Relaxed point defects in Nb3AlC2 (P63/mmc)

Each is one defect in a periodic cell, named by the atoms that it adds and removes. Nearby atoms may have rearranged, and its site needn't be the most stable one. Unless it was free, the lattice is the bulk crystal's, which may come from another functional.

One interstitial Co atom (Al18C36CoNb54), relaxed in LDA with the lattice free:
109
Lattice="4.629 8.0177 0 4.629 -8.0177 0 0 0 -18.95" pbc="T T T"
Nb 3.093 -5.328 -18.932
Nb 6.173 0.007 -18.932
Nb 4.625 2.689 -18.932
C 4.632 -4.44 -17.637
C 3.087 -1.768 -17.645
C 6.173 -1.771 -17.637
C 1.544 0.904 -17.645
C 4.625 0.901 -17.634
C 7.721 0.901 -17.634
C 3.085 3.578 -17.637
C 6.173 3.583 -17.634
C 4.63 6.249 -17.645
Nb 4.633 -6.223 -16.424
Nb 3.088 -3.548 -16.424
Nb 6.173 -3.55 -16.429
Nb 1.544 -0.877 -16.43
Nb 4.628 -0.879 -16.424
Nb 7.718 -0.879 -16.424
Nb 3.085 1.795 -16.424
Nb 6.173 1.795 -16.423
Nb 4.629 4.47 -16.424
Al 4.634 -8.006 -14.217
Al 3.09 -5.33 -14.217
Al 6.173 -5.327 -14.217
Al 1.544 -2.655 -14.217
Al 4.634 -2.661 -14.217
Al 7.712 -2.661 -14.217
Al 3.084 0.011 -14.217
Al 6.173 0.01 -14.217
Al 4.628 2.688 -14.217
Nb 4.633 -6.223 -12.011
Nb 3.088 -3.548 -12.011
Nb 6.173 -3.55 -12.006
Nb 1.544 -0.877 -12.004
Nb 4.628 -0.879 -12.011
Nb 7.718 -0.879 -12.011
Nb 3.085 1.795 -12.011
Nb 6.173 1.795 -12.012
Nb 4.629 4.47 -12.011
C 4.632 -4.44 -10.798
C 3.087 -1.768 -10.79
C 6.173 -1.771 -10.798
C 1.544 0.904 -10.79
C 4.625 0.901 -10.801
C 7.721 0.901 -10.801
C 3.085 3.578 -10.798
C 6.173 3.583 -10.801
C 4.63 6.249 -10.79
Nb 4.632 -8.005 -9.478
Nb 3.093 -5.328 -9.503
Nb 6.173 -5.333 -9.481
Nb 1.544 -2.657 -9.478
Nb 4.629 -2.658 -9.481
Nb 7.717 -2.658 -9.481
Nb 3.085 0.012 -9.478
Nb 6.173 0.007 -9.503
Nb 4.625 2.689 -9.503
C 4.637 -6.224 -8.175
C 3.09 -3.544 -8.175
C 6.173 -3.55 -8.159
C 1.544 -0.877 -8.165
C 4.626 -0.883 -8.175
C 7.721 -0.883 -8.175
C 3.08 1.794 -8.175
C 6.173 1.795 -8.217
C 4.628 4.474 -8.175
Nb 4.622 -4.445 -6.952
Nb 6.173 -1.759 -6.952
Nb 4.656 0.919 -7.01
Nb 7.69 0.919 -7.01
Nb 6.173 3.547 -7.01
Nb 3.095 3.572 -6.952
Nb 3.069 -1.758 -6.931
Nb 1.544 0.884 -6.931
Nb 4.648 6.26 -6.931
Al 6.173 -5.306 -4.742
Al 4.653 -2.672 -4.742
Al 7.694 -2.672 -4.742
Co 1.544 -0.877 -4.742
Al 6.173 0.028 -4.742
Al 3.416 0.203 -4.742
Al 8.93 0.203 -4.742
Al 4.643 2.679 -4.742
Al 7.703 2.679 -4.742
Al 6.173 4.979 -4.742
Nb 3.069 -1.758 -2.554
Nb 1.544 0.884 -2.554
Nb 4.648 6.26 -2.554
Nb 4.622 -4.445 -2.533
Nb 6.173 -1.759 -2.533
Nb 4.656 0.919 -2.475
Nb 7.69 0.919 -2.475
Nb 6.173 3.547 -2.475
Nb 3.095 3.572 -2.533
C 4.637 -6.224 -1.31
C 3.09 -3.544 -1.31
C 6.173 -3.55 -1.326
C 1.544 -0.877 -1.319
C 4.626 -0.883 -1.31
C 7.721 -0.883 -1.31
C 3.08 1.794 -1.31
C 6.173 1.795 -1.267
C 4.628 4.474 -1.31
Nb 4.632 -8.005 -0.006
Nb 6.173 -5.333 -0.004
Nb 1.544 -2.657 -0.006
Nb 4.629 -2.658 -0.004
Nb 7.717 -2.658 -0.004
Nb 3.085 0.012 -0.006
